Relaxed surfaces of MgHfSc2 (P-6m2)

Miller indices refer to the conventional cell with roughly a = 3.2 Å, c = 10.4 Å. A slab's termination, or an adsorbate's site, needn't be the most stable one. Unless it was free, the lattice is the bulk crystal's, which may come from another functional.

A (10-12) slab (10 Hf, 10 Mg and 20 Sc atoms), relaxed in r2SCAN with the first 8 atoms held:
40
Lattice="3.2457 0 0 0 23.7957 0 0 0 25.3826" pbc="T T F"
Hf 1.623 3.293 12.455
Mg 0 9.242 12.455
Hf 1.623 15.191 12.455
Mg 0 21.139 12.455
Sc 0 5.933 12.807
Sc 0 17.831 12.807
Sc 1.623 0.21 12.928
Sc 1.623 12.108 12.928
Mg 0 11.894 7.622
Mg 0 23.792 7.622
Hf 1.623 5.917 7.684
Hf 1.623 17.815 7.684
Sc 0 8.559 7.861
Sc 0 20.457 7.861
Sc 1.623 2.847 7.952
Sc 1.623 14.745 7.952
Hf 0 4.668 9.95
Hf 0 16.566 9.95
Mg 1.623 10.548 9.998
Mg 1.623 22.446 9.998
Sc 1.623 7.304 10.325
Sc 1.623 19.202 10.325
Sc 0 1.561 10.418
Sc 0 13.459 10.418
Hf 0 1.962 14.948
Mg 1.623 7.929 14.891
Hf 0 13.86 14.948
Mg 1.623 19.827 14.891
Sc 1.623 4.6 15.306
Sc 1.623 16.498 15.306
Sc 0 10.755 15.412
Sc 0 22.653 15.412
Hf 1.623 0.694 17.252
Mg 0 6.635 17.254
Hf 1.623 12.592 17.252
Mg 0 18.532 17.254
Sc 0 3.322 17.716
Sc 0 15.22 17.716
Sc 1.623 9.469 17.778
Sc 1.623 21.367 17.778

A (0001) slab (2 Hf, 2 Mg and 4 Sc atoms, net moment 0.7 μB), relaxed in r2SCAN with the first 4 atoms held:
8
Lattice="3.2457 0 0 -1.6228 2.8108 0 0 0 33.2222" pbc="T T F"
Sc 1.623 0.937 12.486
Mg 0 0 15.236
Sc 1.623 0.937 17.986
Hf 0 0 20.479
Sc 1.623 0.937 7.503
Hf 0 0 9.979
Sc 1.623 0.937 22.975
Mg 0 0 25.657

A (11-22) slab (14 Hf, 14 Mg and 28 Sc atoms), relaxed in r2SCAN:
56
Lattice="5.6216 0 0 0 21.9536 0 0 0 25.776" pbc="T T F"
Sc 0.719 3.754 7.56
Sc 0.719 14.731 7.56
Mg 0.197 0.25 8.306
Mg 0.197 11.227 8.306
Hf 3.062 5.57 8.477
Hf 3.062 16.547 8.477
Sc 0.717 7.737 8.874
Sc 0.717 18.714 8.874
Sc 3.654 2.702 8.951
Sc 3.654 13.679 8.951
Mg 2.918 10.449 9.647
Mg 2.918 21.425 9.647
Hf 5.528 5.066 9.999
Hf 5.528 16.043 9.999
Sc 0.895 2.223 10.483
Sc 0.895 13.2 10.483
Sc 3.686 7.475 10.627
Sc 3.686 18.452 10.627
Hf 2.8 4.56 11.325
Mg 0.157 10.019 11.253
Hf 2.8 15.537 11.325
Mg 0.157 20.996 11.253
Sc 3.727 1.667 12.035
Sc 3.727 12.644 12.035
Sc 0.92 6.995 12.104
Sc 0.92 17.972 12.104
Hf 5.619 4.049 12.888
Mg 2.97 9.537 12.888
Hf 5.619 15.026 12.888
Mg 2.97 20.514 12.888
Sc 0.92 1.103 13.672
Sc 3.727 6.431 13.741
Sc 0.92 12.079 13.672
Sc 3.727 17.408 13.741
Hf 2.8 3.538 14.451
Mg 0.157 9.055 14.523
Hf 2.8 14.514 14.451
Mg 0.157 20.032 14.523
Sc 3.686 0.623 15.149
Sc 3.686 11.599 15.149
Sc 0.895 5.875 15.293
Sc 0.895 16.852 15.293
Hf 5.528 3.032 15.777
Hf 5.528 14.008 15.777
Mg 2.918 8.626 16.129
Mg 2.918 19.603 16.129
Sc 3.654 5.396 16.825
Sc 3.654 16.373 16.825
Sc 0.717 0.36 16.902
Sc 0.717 11.337 16.902
Hf 3.062 2.528 17.299
Hf 3.062 13.505 17.299
Mg 0.197 7.848 17.47
Mg 0.197 18.825 17.47
Sc 0.719 4.344 18.216
Sc 0.719 15.32 18.216

A (11-20) slab (14 Hf, 14 Mg and 28 Sc atoms), relaxed in r2SCAN:
56
Lattice="5.6216 0 0 0 20.9719 0 0 0 24.737" pbc="T T F"
Sc 3.602 3.132 7.446
Sc 3.602 7.354 7.446
Sc 3.602 13.618 7.446
Sc 3.602 17.84 7.446
Mg 5.61 0 7.562
Mg 5.61 10.486 7.562
Hf 0.297 5.243 7.679
Hf 0.297 15.729 7.679
Mg 2.901 0 8.963
Mg 2.901 10.486 8.963
Sc 0.892 2.684 9.095
Sc 0.892 7.802 9.095
Sc 0.892 13.17 9.095
Sc 0.892 18.288 9.095
Hf 2.705 5.243 9.329
Hf 2.705 15.729 9.329
Sc 3.741 2.673 10.686
Hf 5.574 5.243 10.658
Sc 3.741 7.813 10.686
Sc 3.741 13.159 10.686
Hf 5.574 15.729 10.658
Sc 3.741 18.299 10.686
Mg 0.112 0 10.777
Mg 0.112 10.486 10.777
Mg 2.854 0 12.368
Sc 0.927 2.82 12.368
Hf 2.907 5.243 12.368
Sc 0.927 7.666 12.368
Mg 2.854 10.486 12.368
Sc 0.927 13.306 12.368
Hf 2.907 15.729 12.368
Sc 0.927 18.152 12.368
Mg 0.112 0 13.96
Mg 0.112 10.486 13.96
Sc 3.741 2.673 14.051
Hf 5.574 5.243 14.079
Sc 3.741 7.813 14.051
Sc 3.741 13.159 14.051
Hf 5.574 15.729 14.079
Sc 3.741 18.299 14.051
Hf 2.705 5.243 15.408
Hf 2.705 15.729 15.408
Sc 0.892 2.684 15.642
Sc 0.892 7.802 15.642
Sc 0.892 13.17 15.642
Sc 0.892 18.288 15.642
Mg 2.901 0 15.774
Mg 2.901 10.486 15.774
Hf 0.297 5.243 17.058
Hf 0.297 15.729 17.058
Mg 5.61 0 17.175
Mg 5.61 10.486 17.175
Sc 3.602 3.132 17.291
Sc 3.602 7.354 17.291
Sc 3.602 13.618 17.291
Sc 3.602 17.84 17.291

A (20-23) slab (8 Hf, 8 Mg and 16 Sc atoms, net moment 2.5 μB), relaxed in r2SCAN with the first 12 atoms held:
32
Lattice="3.2457 0 0 1.6228 22.6037 0 0 0 24.8404" pbc="T T F"
Hf 3.246 2.767 10.76
Sc 1.623 5.43 10.821
Mg 3.246 19.458 11.412
Sc 1.623 22.359 11.568
Hf 1.623 13.545 12.064
Sc 3.246 16.208 12.125
Mg 3.246 7.632 12.716
Sc 1.623 10.533 12.872
Hf 1.623 1.719 13.368
Sc 3.246 4.381 13.429
Mg 1.623 18.409 14.02
Sc 3.246 21.31 14.176
Mg 3.246 9.858 7.593
Sc 1.623 12.806 7.708
Sc 3.246 6.442 8.239
Hf 1.623 3.768 8.359
Mg 1.623 20.482 8.916
Sc 1.623 0.751 8.971
Sc 1.623 17.182 9.408
Hf 3.246 14.525 9.677
Mg 1.623 8.639 10.106
Sc 3.246 11.583 10.21
Hf 3.246 12.477 14.729
Sc 1.623 15.154 14.782
Mg 1.623 6.554 15.176
Sc 3.246 9.467 15.487
Hf 3.246 0.735 15.795
Sc 1.623 3.382 15.979
Mg 3.246 17.391 16.512
Sc 1.623 20.278 16.683
Hf 1.623 11.587 17.126
Sc 3.246 14.152 17.324

A (20-25) slab (10 Hf, 10 Mg and 20 Sc atoms, net moment 1.1 μB), relaxed in r2SCAN with the first 16 atoms held:
40
Lattice="3.2457 0 0 1.6228 25.2456 0 0 0 26.1171" pbc="T T F"
Hf 1.623 5.92 11.002
Sc 1.623 2.806 11.171
Sc 3.246 8.513 11.612
Mg 3.246 11.84 11.586
Hf 1.623 17.761 12.17
Sc 1.623 14.646 12.339
Sc 3.246 20.353 12.78
Mg 3.246 23.681 12.754
Hf 3.246 4.355 13.337
Sc 3.246 1.241 13.506
Sc 1.623 6.948 13.947
Mg 1.623 10.276 13.921
Hf 3.246 16.196 14.505
Sc 3.246 13.082 14.674
Sc 1.623 18.789 15.115
Mg 1.623 22.116 15.089
Sc 1.623 17.693 7.746
Hf 1.623 20.765 7.674
Sc 3.246 23.405 8.113
Mg 1.623 1.515 8.215
Sc 3.246 4.319 8.831
Hf 3.246 7.398 8.858
Sc 1.623 10.036 9.289
Mg 1.623 13.483 9.28
Hf 3.246 19.307 9.799
Sc 3.246 16.192 10.03
Sc 1.623 21.927 10.436
Mg 1.623 25.19 10.431
Hf 1.623 2.783 15.706
Sc 3.246 24.913 15.856
Mg 3.246 8.809 16.104
Sc 3.246 5.395 16.281
Hf 1.623 14.698 16.683
Sc 1.623 11.533 16.96
Mg 3.246 20.601 17.298
Sc 3.246 17.271 17.394
Hf 3.246 1.332 17.892
Sc 1.623 23.383 18.089
Mg 1.623 7.315 18.238
Sc 1.623 3.935 18.577

A (10-13) slab (10 Hf, 10 Mg and 20 Sc atoms), relaxed in r2SCAN with the first 16 atoms held:
40
Lattice="3.2457 0 0 0 26.9119 0 0 0 24.9591" pbc="T T F"
Sc 1.623 10.139 10.625
Sc 0 23.595 10.625
Mg 0 0 10.888
Mg 1.623 13.456 10.888
Sc 1.623 2.73 11.881
Sc 0 16.186 11.881
Hf 1.623 5.847 11.983
Hf 0 19.303 11.983
Sc 0 8.377 12.815
Sc 1.623 21.833 12.815
Mg 0 11.694 13.078
Mg 1.623 25.15 13.078
Sc 0 0.969 14.071
Sc 1.623 14.424 14.071
Hf 0 4.086 14.173
Hf 1.623 17.542 14.173
Sc 1.623 6.183 7.561
Sc 0 19.638 7.561
Hf 1.623 9.246 7.768
Hf 0 22.702 7.768
Sc 0 11.849 8.447
Sc 1.623 25.305 8.447
Mg 1.623 1.833 8.739
Mg 0 15.289 8.739
Sc 0 4.474 9.71
Sc 1.623 17.93 9.71
Hf 0 7.595 9.756
Hf 1.623 21.051 9.756
Sc 1.623 6.631 15.008
Sc 0 20.087 15.008
Mg 1.623 10.042 15.128
Mg 0 23.498 15.128
Hf 1.623 2.429 16.235
Sc 0 12.677 16.225
Hf 0 15.885 16.235
Sc 1.623 26.133 16.225
Sc 0 4.96 17.15
Mg 0 8.374 17.125
Sc 1.623 18.416 17.15
Mg 1.623 21.83 17.125

A (20-23) slab (8 Hf, 8 Mg and 16 Sc atoms, net moment 0.6 μB), relaxed in r2SCAN with the first 12 atoms held:
32
Lattice="3.2457 0 0 1.6228 22.6037 0 0 0 24.9362" pbc="T T F"
Mg 1.623 20.507 10.76
Sc 1.623 0.804 10.916
Hf 3.246 14.593 11.412
Sc 1.623 17.256 11.473
Mg 1.623 8.68 12.064
Sc 3.246 11.581 12.22
Hf 3.246 2.767 12.716
Sc 1.623 5.43 12.777
Mg 3.246 19.458 13.368
Sc 1.623 22.359 13.524
Hf 1.623 13.545 14.02
Sc 3.246 16.208 14.081
Hf 3.246 4.85 7.684
Sc 1.623 7.459 7.689
Sc 3.246 1.811 8.31
Mg 3.246 21.552 8.261
Sc 3.246 18.252 8.902
Hf 1.623 15.592 9.016
Mg 3.246 9.689 9.509
Sc 1.623 12.578 9.628
Hf 1.623 3.848 10.053
Sc 3.246 6.505 10.195
Mg 3.246 7.669 14.552
Sc 1.623 10.505 14.833
Hf 1.623 1.745 15.139
Sc 3.246 4.45 15.377
Mg 1.623 18.435 15.84
Sc 3.246 21.323 16.029
Hf 3.246 12.557 16.427
Sc 1.623 15.208 16.626
Mg 1.623 6.811 16.982
Sc 3.246 9.54 17.343

A (20-25) slab (10 Hf, 10 Mg and 20 Sc atoms, net moment 1.3 μB), relaxed in r2SCAN with the first 14 atoms held:
40
Lattice="3.2457 0 0 1.6228 25.2456 0 0 0 26.7009" pbc="T T F"
Hf 3.246 16.196 11.586
Sc 3.246 13.082 11.755
Sc 1.623 18.789 12.196
Mg 1.623 22.116 12.17
Hf 1.623 2.791 12.754
Sc 3.246 24.922 12.922
Mg 3.246 8.711 13.337
Sc 3.246 5.383 13.363
Hf 1.623 14.631 13.921
Sc 1.623 11.517 14.09
Sc 3.246 17.224 14.531
Mg 3.246 20.551 14.505
Hf 3.246 1.226 15.089
Sc 1.623 23.357 15.257
Mg 3.246 0.033 7.695
Sc 1.623 2.785 8.219
Hf 1.623 5.866 8.261
Sc 3.246 8.477 8.697
Mg 3.246 11.804 8.8
Sc 1.623 14.598 9.415
Hf 1.623 17.672 9.441
Sc 3.246 20.306 9.873
Mg 3.246 23.645 9.895
Hf 3.246 4.382 10.381
Sc 3.246 1.253 10.569
Sc 1.623 6.984 11.023
Mg 1.623 10.239 11.023
Mg 1.623 7.153 15.627
Sc 1.623 3.813 15.716
Hf 3.246 13.079 16.293
Sc 3.246 9.905 16.402
Mg 1.623 19.014 16.75
Sc 1.623 15.64 16.897
Hf 3.246 24.99 17.274
Sc 3.246 21.829 17.484
Mg 3.246 5.634 17.856
Sc 3.246 2.309 17.988
Hf 1.623 11.529 18.419
Sc 1.623 8.392 18.653
Sc 3.246 14.064 19.149

A (10-14) slab (12 Hf, 12 Mg and 24 Sc atoms), relaxed in r2SCAN with the first 20 atoms held:
48
Lattice="3.2457 0 0 0 30.7485 0 0 0 26.3151" pbc="T T F"
Sc 0 12.128 11.147
Sc 0 27.503 11.147
Sc 0 4.616 11.334
Sc 0 19.99 11.334
Mg 0 0 11.879
Hf 0 7.687 11.879
Mg 0 15.374 11.879
Hf 0 23.061 11.879
Sc 1.623 10.073 13.064
Sc 1.623 25.447 13.064
Sc 1.623 2.561 13.251
Sc 1.623 17.935 13.251
Hf 1.623 5.632 13.797
Mg 1.623 13.319 13.797
Hf 1.623 21.006 13.797
Mg 1.623 28.693 13.797
Sc 0 8.017 14.981
Sc 0 23.391 14.981
Sc 0 0.505 15.168
Sc 0 15.879 15.168
Sc 0 8.664 7.533
Sc 0 24.038 7.533
Mg 0 4.349 8.179
Hf 0 11.664 8.189
Mg 0 19.723 8.179
Hf 0 27.038 8.189
Sc 1.623 14.138 9.218
Sc 1.623 29.512 9.218
Sc 1.623 6.708 9.438
Sc 1.623 22.083 9.438
Mg 1.623 2.061 9.949
Hf 1.623 9.75 9.915
Mg 1.623 17.435 9.949
Hf 1.623 25.124 9.915
Mg 0 11.355 15.61
Mg 0 26.73 15.61
Hf 0 3.587 15.765
Hf 0 18.962 15.765
Sc 1.623 5.968 16.959
Sc 1.623 13.829 17.043
Sc 1.623 21.342 16.959
Sc 1.623 29.203 17.043
Mg 1.623 9.379 17.337
Mg 1.623 24.753 17.337
Hf 1.623 1.597 17.506
Hf 1.623 16.971 17.506
Sc 0 3.9 18.792
Sc 0 19.274 18.792

A (10-11) slab (8 Hf, 8 Mg and 16 Sc atoms), relaxed in r2SCAN with the first 16 atoms held:
32
Lattice="3.2457 0 0 0 21.7123 0 0 0 24.6954" pbc="T T F"
Sc 0 2.171 10.215
Sc 1.623 13.027 10.215
Mg 0 10.128 10.408
Mg 1.623 20.985 10.408
Sc 0 6.987 11.506
Sc 1.623 17.843 11.506
Hf 1.623 4.336 11.765
Hf 0 15.193 11.765
Sc 1.623 1.443 12.93
Sc 0 12.299 12.93
Mg 1.623 9.401 13.123
Mg 0 20.257 13.123
Sc 1.623 6.259 14.221
Sc 0 17.116 14.221
Hf 0 3.609 14.48
Hf 1.623 14.465 14.48
Sc 1.623 3.058 7.563
Sc 0 13.914 7.563
Mg 0 0.131 7.786
Mg 1.623 10.988 7.786
Sc 1.623 7.663 8.7
Sc 0 18.52 8.7
Hf 0 5.031 9.271
Hf 1.623 15.887 9.271
Sc 0 0.719 15.649
Sc 1.623 11.575 15.649
Mg 0 8.646 15.671
Mg 1.623 19.502 15.671
Sc 0 5.593 16.864
Sc 1.623 16.449 16.864
Hf 1.623 3.027 16.981
Hf 0 13.883 16.981

A (10-10) slab (8 Hf, 8 Mg and 16 Sc atoms), relaxed in r2SCAN with the first 16 atoms held:
32
Lattice="3.2457 0 0 0 20.9719 0 0 0 24.3694" pbc="T T F"
Sc 1.623 2.75 10.311
Sc 1.623 7.736 10.311
Sc 1.623 13.236 10.311
Sc 1.623 18.222 10.311
Mg 0 0 11.248
Hf 0 5.243 11.248
Mg 0 10.486 11.248
Hf 0 15.729 11.248
Sc 0 2.75 13.122
Sc 0 7.736 13.122
Sc 0 13.236 13.122
Sc 0 18.222 13.122
Mg 1.623 0 14.059
Hf 1.623 5.243 14.059
Mg 1.623 10.486 14.059
Hf 1.623 15.729 14.059
Sc 0 2.846 7.528
Sc 0 7.64 7.528
Sc 0 13.332 7.528
Sc 0 18.126 7.528
Mg 1.623 0 8.407
Mg 1.623 10.486 8.407
Hf 1.623 5.243 8.655
Hf 1.623 15.729 8.655
Sc 1.623 2.743 15.896
Sc 1.623 7.743 15.896
Sc 1.623 13.229 15.896
Sc 1.623 18.229 15.896
Mg 0 0 16.665
Hf 0 5.243 16.671
Mg 0 10.486 16.665
Hf 0 15.729 16.671

A (11-21) slab (14 Hf, 14 Mg and 28 Sc atoms), relaxed in r2SCAN with the first 20 atoms held:
56
Lattice="5.6216 0 0 0 21.2216 0 0 0 25.8056" pbc="T T F"
Hf 2.811 4.437 11.089
Hf 0 15.048 11.089
Sc 0.937 6.901 11.47
Sc 3.748 17.511 11.47
Mg 2.811 9.618 11.891
Mg 0 20.229 11.891
Sc 3.748 1.725 12.311
Sc 0.937 12.335 12.311
Hf 0 4.189 12.693
Hf 2.811 14.799 12.693
Sc 3.748 6.652 13.074
Sc 0.937 17.263 13.074
Mg 0 9.37 13.494
Mg 2.811 19.981 13.494
Sc 0.937 1.476 13.915
Sc 3.748 12.087 13.915
Hf 2.811 3.94 14.296
Hf 0 14.551 14.296
Sc 0.937 6.404 14.678
Sc 3.748 17.015 14.678
Sc 0.732 3.02 7.493
Sc 3.543 13.631 7.493
Hf 3.062 4.963 8.119
Hf 0.252 15.574 8.119
Sc 0.748 7.122 8.191
Sc 3.559 17.733 8.191
Mg 3 10.176 8.618
Mg 0.189 20.787 8.618
Sc 3.686 2.211 9.05
Sc 0.875 12.822 9.05
Hf 5.52 4.697 9.694
Hf 2.709 15.308 9.694
Sc 3.677 7.239 9.897
Sc 0.866 17.85 9.897
Mg 0.145 9.801 10.207
Mg 2.956 20.412 10.207
Sc 0.904 1.934 10.601
Sc 3.715 12.544 10.601
Mg 2.813 9.184 15.026
Mg 0.003 19.795 15.026
Sc 3.692 1.167 15.503
Sc 0.881 11.778 15.503
Hf 5.551 3.687 15.744
Hf 2.741 14.298 15.744
Sc 3.687 6.168 16.244
Sc 0.876 16.779 16.244
Mg 5.491 8.861 16.671
Mg 2.68 19.472 16.671
Sc 0.748 1.168 17.205
Sc 3.559 11.779 17.205
Hf 3.037 3.46 17.289
Hf 0.226 14.071 17.289
Sc 0.76 5.602 17.847
Sc 3.571 16.212 17.847
Mg 2.617 8.523 17.98
Mg 5.428 19.133 17.98

A (22-43) slab (14 Hf, 14 Mg and 28 Sc atoms, net moment 0.4 μB), relaxed in r2SCAN with the first 21 atoms held:
56
Lattice="5.6216 0 0 2.8108 21.5296 0 0 0 26.4027" pbc="T T F"
Hf 5.622 15.322 11.225
Sc 3.748 1.945 11.452
Mg 2.811 9.847 11.621
Sc 3.748 17.75 11.789
Hf 5.622 4.373 12.016
Sc 6.559 12.526 12.242
Mg 5.622 20.429 12.411
Sc 3.748 6.802 12.58
Hf 2.811 14.955 12.806
Sc 0.937 1.578 13.033
Mg 5.622 9.48 13.201
Sc 6.559 17.383 13.37
Hf 2.811 4.006 13.597
Sc 3.748 12.159 13.823
Mg 2.811 20.062 13.992
Sc 0.937 6.435 14.16
Hf 5.622 14.588 14.387
Sc 3.748 1.211 14.614
Mg 2.811 9.113 14.782
Sc 3.748 17.016 14.951
Hf 5.622 3.639 15.177
Sc 3.505 14.167 7.546
Hf 5.845 16.069 8.305
Sc 3.572 3.17 8.355
Sc 3.548 18.247 8.547
Mg 2.889 10.735 8.605
Sc 6.462 13.265 9.036
Hf 5.878 5.102 9.086
Mg 5.821 21.263 9.241
Sc 3.56 7.328 9.322
Hf 2.694 15.708 9.845
Sc 0.891 2.296 9.854
Mg 5.609 10.151 10.018
Sc 6.479 18.21 10.242
Hf 2.73 4.739 10.633
Sc 3.697 12.918 10.587
Mg 2.946 20.734 10.765
Sc 6.507 7.22 11.048
Sc 6.512 11.757 15.361
Mg 5.625 19.756 15.504
Sc 3.7 6.04 15.821
Hf 2.747 14.232 15.813
Sc 0.863 0.756 16.171
Mg 5.617 8.815 16.387
Sc 6.495 16.664 16.497
Hf 2.705 3.245 16.572
Sc 3.561 11.611 17.08
Mg 2.67 19.312 17.128
Hf 5.857 13.885 17.337
Sc 0.848 5.698 17.363
Mg 2.898 8.226 17.801
Sc 3.536 0.657 17.876
Hf 5.838 2.897 18.103
Sc 3.57 15.976 18.057
Mg 5.415 18.88 18.403
Sc 3.51 4.812 18.861

A (22-41) slab (14 Hf, 14 Mg and 28 Sc atoms, net moment 0.3 μB), relaxed in r2SCAN with the first 22 atoms held:
56
Lattice="5.6216 0 0 2.8108 21.0346 0 0 0 26.1138" pbc="T T F"
Hf 5.622 15.432 10.928
Sc 3.748 17.917 11.121
Mg 5.622 20.659 11.333
Sc 0.937 2.366 11.545
Hf 2.811 4.852 11.737
Sc 6.559 7.338 11.93
Mg 2.811 10.079 12.142
Sc 6.559 12.821 12.354
Hf 2.811 15.306 12.546
Sc 6.559 17.792 12.739
Mg 2.811 20.534 12.951
Sc 3.748 2.241 13.163
Hf 5.622 4.727 13.355
Sc 3.748 7.212 13.548
Mg 5.622 9.954 13.76
Sc 3.748 12.695 13.972
Hf 5.622 15.181 14.164
Sc 3.748 17.667 14.357
Mg 5.622 20.409 14.569
Sc 0.937 2.116 14.781
Hf 2.811 4.601 14.973
Sc 6.559 7.087 15.166
Sc 3.548 13.747 7.454
Sc 3.577 17.856 7.838
Hf 5.882 15.724 7.93
Mg 5.593 20.917 8.167
Sc 0.775 2.917 8.316
Hf 3.044 5.087 8.725
Sc 6.386 7.32 8.651
Mg 3 10.375 8.844
Sc 6.5 13.051 9.069
Hf 2.705 15.579 9.525
Sc 6.494 18.136 9.523
Mg 2.873 20.797 9.642
Sc 3.695 2.431 9.93
Hf 5.535 4.97 10.284
Sc 3.69 7.522 10.326
Mg 5.759 10.128 10.452
Sc 3.719 12.899 10.633
Mg 2.801 9.884 15.288
Sc 6.505 12.515 15.582
Hf 2.734 15.058 15.63
Sc 6.505 17.592 15.966
Mg 2.861 20.277 16.256
Sc 3.69 1.924 16.386
Hf 5.533 4.471 16.418
Sc 3.678 6.98 16.757
Mg 5.459 9.699 16.953
Hf 5.845 14.946 17.182
Sc 3.563 12.649 17.27
Sc 3.593 17.133 17.581
Mg 5.572 20.154 17.716
Hf 3.043 4.35 17.984
Sc 0.776 2.147 18.051
Mg 2.576 9.477 18.278
Sc 6.39 6.519 18.386

A (20-21) slab (8 Hf, 8 Mg and 16 Sc atoms, net moment 0.2 μB), relaxed in r2SCAN with the first 12 atoms held:
32
Lattice="3.2457 0 0 1.6228 21.1595 0 0 0 26.0105" pbc="T T F"
Sc 3.246 17.812 10.948
Hf 1.623 15.216 11.546
Sc 1.623 2.103 11.679
Mg 1.623 20.413 12.242
Sc 1.623 7.045 12.341
Hf 3.246 4.45 12.939
Sc 1.623 12.496 13.072
Mg 3.246 9.646 13.635
Sc 1.623 17.438 13.734
Hf 3.246 14.843 14.332
Sc 3.246 1.73 14.465
Mg 3.246 20.039 15.028
Sc 1.623 13.406 7.5
Mg 3.246 10.516 8.121
Sc 1.623 18.099 8.182
Sc 3.246 2.589 8.942
Hf 3.246 15.581 8.98
Mg 3.246 20.802 9.428
Sc 3.246 7.32 9.454
Sc 3.246 12.856 10.221
Hf 1.623 4.797 10.377
Mg 1.623 9.933 10.823
Sc 3.246 6.642 15.18
Hf 1.623 4.067 15.787
Sc 3.246 12.102 15.835
Mg 1.623 9.201 16.266
Sc 3.246 17.082 16.488
Hf 1.623 14.474 16.895
Sc 1.623 1.348 17.247
Mg 1.623 19.694 17.601
Sc 1.623 6.338 17.884
Hf 3.246 3.801 18.327

A (20-21) slab (8 Hf, 8 Mg and 16 Sc atoms, net moment 3.2 μB), relaxed in r2SCAN with the first 12 atoms held:
32
Lattice="3.2457 0 0 1.6228 21.1595 0 0 0 26.0446" pbc="T T F"
Sc 1.623 2.103 11.016
Mg 1.623 20.413 11.58
Sc 1.623 7.045 11.679
Hf 3.246 4.45 12.276
Sc 1.623 12.496 12.409
Mg 3.246 9.646 12.973
Sc 1.623 17.438 13.072
Hf 3.246 14.843 13.669
Sc 3.246 1.73 13.802
Mg 3.246 20.039 14.366
Sc 3.246 6.672 14.465
Hf 1.623 4.076 15.062
Sc 1.623 18.195 7.64
Sc 3.246 2.602 8.27
Hf 3.246 15.645 8.279
Mg 3.246 20.862 8.803
Sc 3.246 7.304 8.903
Sc 3.246 12.828 9.63
Hf 1.623 4.799 9.711
Mg 1.623 9.952 10.189
Sc 3.246 17.868 10.294
Hf 1.623 15.233 10.815
Sc 3.246 12.088 15.188
Mg 1.623 9.277 15.652
Sc 3.246 17.104 15.83
Hf 1.623 14.423 16.251
Sc 1.623 1.364 16.565
Mg 1.623 19.708 16.946
Sc 1.623 6.326 17.223
Hf 3.246 3.741 17.657
Sc 1.623 11.741 17.857
Mg 3.246 9.009 18.227

A (20-27) slab (10 Hf, 10 Mg and 20 Sc atoms, net moment 2.7 μB), relaxed in r2SCAN with the first 21 atoms held:
40
Lattice="3.2457 0 0 1.6228 28.7569 0 0 0 28.8344" pbc="T T F"
Sc 1.623 14.14 11.773
Sc 1.623 6.283 12.11
Hf 1.623 17.24 12.112
Mg 1.623 9.57 12.625
Sc 3.246 27.557 12.798
Hf 1.623 1.9 13.137
Sc 3.246 19.7 13.135
Mg 3.246 22.987 13.65
Sc 3.246 12.217 13.823
Sc 3.246 4.36 14.16
Hf 3.246 15.317 14.162
Mg 3.246 7.647 14.675
Sc 1.623 25.634 14.848
Sc 1.623 17.777 15.185
Hf 1.623 28.734 15.187
Mg 1.623 21.064 15.7
Sc 1.623 10.294 15.873
Sc 1.623 2.437 16.21
Hf 1.623 13.394 16.212
Mg 1.623 5.724 16.724
Sc 3.246 23.711 16.898
Mg 0 0.006 7.704
Sc 1.623 2.646 8.654
Hf 1.623 5.667 9.199
Mg 3.246 26.828 9.629
Sc 3.246 8.169 10.075
Sc 3.246 0.748 10.725
Mg 3.246 11.474 10.699
Hf 3.246 3.846 11.049
Mg 1.623 24.962 11.681
Hf 3.246 26.899 17.1
Sc 3.246 15.796 17.232
Sc 3.246 8.296 17.874
Sc 3.246 0.559 18.212
Hf 3.246 11.423 18.299
Mg 3.246 3.852 18.657
Sc 1.623 13.853 19.327
Sc 1.623 6.459 19.886
Hf 1.623 9.566 20.119
Sc 3.246 11.915 21.299

A (10-14) slab (12 Hf, 12 Mg and 24 Sc atoms, net moment 1.7 μB), relaxed in r2SCAN with the first 30 atoms held:
48
Lattice="3.2457 0 0 0 30.7485 0 0 0 30.8822" pbc="T T F"
Mg 0 0 11.879
Hf 0 7.687 11.879
Hf 0 23.061 11.879
Sc 1.623 10.073 13.064
Sc 1.623 25.447 13.064
Sc 1.623 2.561 13.251
Sc 1.623 17.935 13.251
Hf 1.623 5.632 13.797
Mg 1.623 13.319 13.797
Hf 1.623 21.006 13.797
Mg 1.623 28.693 13.797
Sc 0 8.017 14.981
Sc 0 23.391 14.981
Sc 0 0.505 15.168
Sc 0 15.879 15.168
Hf 0 3.576 15.714
Mg 0 11.263 15.714
Hf 0 18.95 15.714
Mg 0 26.637 15.714
Sc 1.623 5.962 16.898
Sc 1.623 21.336 16.898
Sc 1.623 13.824 17.086
Sc 1.623 29.198 17.086
Hf 1.623 1.52 17.631
Mg 1.623 9.208 17.631
Hf 1.623 16.895 17.631
Mg 1.623 24.582 17.631
Sc 0 3.906 18.815
Sc 0 19.28 18.815
Sc 0 27.142 19.003
Sc 0 24.193 7.561
Hf 0 27.125 8.222
Sc 1.623 29.571 9.234
Sc 1.623 22.141 9.406
Hf 1.623 25.179 9.945
Mg 1.623 2.05 10.078
Sc 0 27.586 11.165
Sc 0 4.626 11.32
Sc 0 20.016 11.359
Mg 0 22.588 19.428
Mg 0 7.123 19.467
Hf 0 30.188 19.565
Sc 1.623 1.829 20.715
Sc 1.623 25.119 20.823
Mg 1.623 5.114 21.36
Hf 1.623 28.259 21.368
Sc 0 30.595 22.63
Mg 0 3.075 23.096
